Relaxed structures from a DFT study of F2 adsorbed on fluorinated α-Al2O3(0001), with 15.3 bridging F per nm²

They can include metastable forms and reference structures, such as a clean host or a free molecule. Learned potentials proposed many of the starting structures, and made any amorphous part.

A slab (Al42F44O42), relaxed in r2SCAN+rVV10 with the first 28 atoms held:
128
Lattice="12.5758 0 0 -6.2879 10.891 0 0 0 23" pbc="T T F"
F 10.91 0.639 5
F 1.387 1.123 5.001
F 3.873 1.349 5.001
F 6.419 2.195 5.001
F 9.472 2.679 5
F -0.618 2.905 5
F 1.928 3.751 5
F 4.981 4.235 5
F 7.466 4.461 5
F -2.563 5.307 5
F 0.489 5.791 5
F 2.975 6.017 5
F 5.521 6.863 5
F -4.002 7.347 5
F -1.516 7.573 5
F 1.03 8.419 5.001
F 4.082 8.903 5
F 6.568 9.129 5
F -3.462 9.975 5
F -0.409 10.459 5
F 2.077 10.684 5
Al 5.391 1.038 5.824
Al 0.899 2.593 5.824
Al 8.984 4.149 5.824
Al 4.492 5.705 5.824
Al 0.001 7.261 5.824
Al -4.49 8.817 5.824
Al 3.594 10.373 5.824
Al 2.696 0.519 6.153
Al 10.78 2.075 6.152
Al 6.289 3.631 6.153
Al 1.797 5.186 6.152
Al -2.694 6.742 6.152
Al 5.391 8.298 6.152
Al 0.899 9.854 6.152
O 4.28 0.076 7.066
O 6.778 0.556 7.066
O 9.605 0.924 7.066
O -0.212 1.632 7.066
O 2.287 2.112 7.066
O 5.113 2.48 7.066
O 7.873 3.188 7.066
O 10.371 3.668 7.065
O 0.622 4.036 7.066
O 3.382 4.744 7.065
O 5.88 5.224 7.066
O 8.707 5.592 7.065
O -1.11 6.3 7.066
O 1.389 6.78 7.066
O 4.215 7.148 7.065
O 6.975 7.856 7.066
O -3.103 8.336 7.066
O -0.276 8.703 7.066
O 2.483 9.412 7.066
O 4.982 9.891 7.066
O -4.768 10.259 7.066
Al 0.001 0 7.881
Al 8.085 1.556 7.881
Al 3.594 3.112 7.881
Al -0.898 4.668 7.881
Al 7.187 6.224 7.881
Al 2.696 7.779 7.881
Al -1.796 9.335 7.881
Al 5.39 1.038 8.425
Al 0.899 2.593 8.425
Al 8.984 4.149 8.425
Al 4.492 5.705 8.425
Al 0.001 7.261 8.426
Al -4.491 8.817 8.425
Al 3.594 10.373 8.425
O 8.362 0.113 9.242
O 11.188 0.483 9.242
O 1.113 0.961 9.242
O 3.87 1.668 9.242
O 6.697 2.038 9.242
O 9.197 2.517 9.242
O -0.621 3.224 9.241
O 2.206 3.594 9.241
O 4.706 4.073 9.241
O 7.463 4.78 9.241
O -2.286 5.15 9.241
O 0.214 5.628 9.241
O 2.972 6.336 9.241
O 5.799 6.706 9.241
O 8.299 7.185 9.241
O -1.519 7.892 9.242
O 1.307 8.262 9.242
O 3.807 8.741 9.242
O 6.565 9.448 9.242
O -3.184 9.818 9.242
O -0.684 10.296 9.242
Al 2.695 0.519 10.163
Al 10.78 2.075 10.163
Al 6.289 3.631 10.162
Al 1.798 5.186 10.162
Al -2.694 6.742 10.162
Al 5.39 8.298 10.163
Al 0.899 9.855 10.162
Al 0.001 0 10.476
Al 8.086 1.557 10.476
Al 3.594 3.112 10.476
Al -0.897 4.668 10.476
Al 7.187 6.224 10.476
Al 2.695 7.779 10.476
Al -1.797 9.336 10.475
F 7.057 0.402 11.311
F 9.6 1.243 11.31
F -0.485 1.469 11.31
F 2.565 1.957 11.31
F 5.109 2.798 11.31
F 7.6 3.025 11.31
F -1.926 3.513 11.311
F 0.618 4.351 11.308
F 3.108 4.58 11.31
F 6.158 5.069 11.31
F 8.701 5.91 11.31
F -1.384 6.136 11.308
F 1.668 6.623 11.308
F 4.21 7.466 11.31
F 6.701 7.692 11.31
F -2.824 8.18 11.311
F -0.282 9.026 11.312
F 2.208 9.247 11.312
F 5.26 9.736 11.31
F -4.773 10.578 11.31
F -2.282 10.804 11.31
F 0.004 7.362 13.583
F 0.183 5.995 13.814
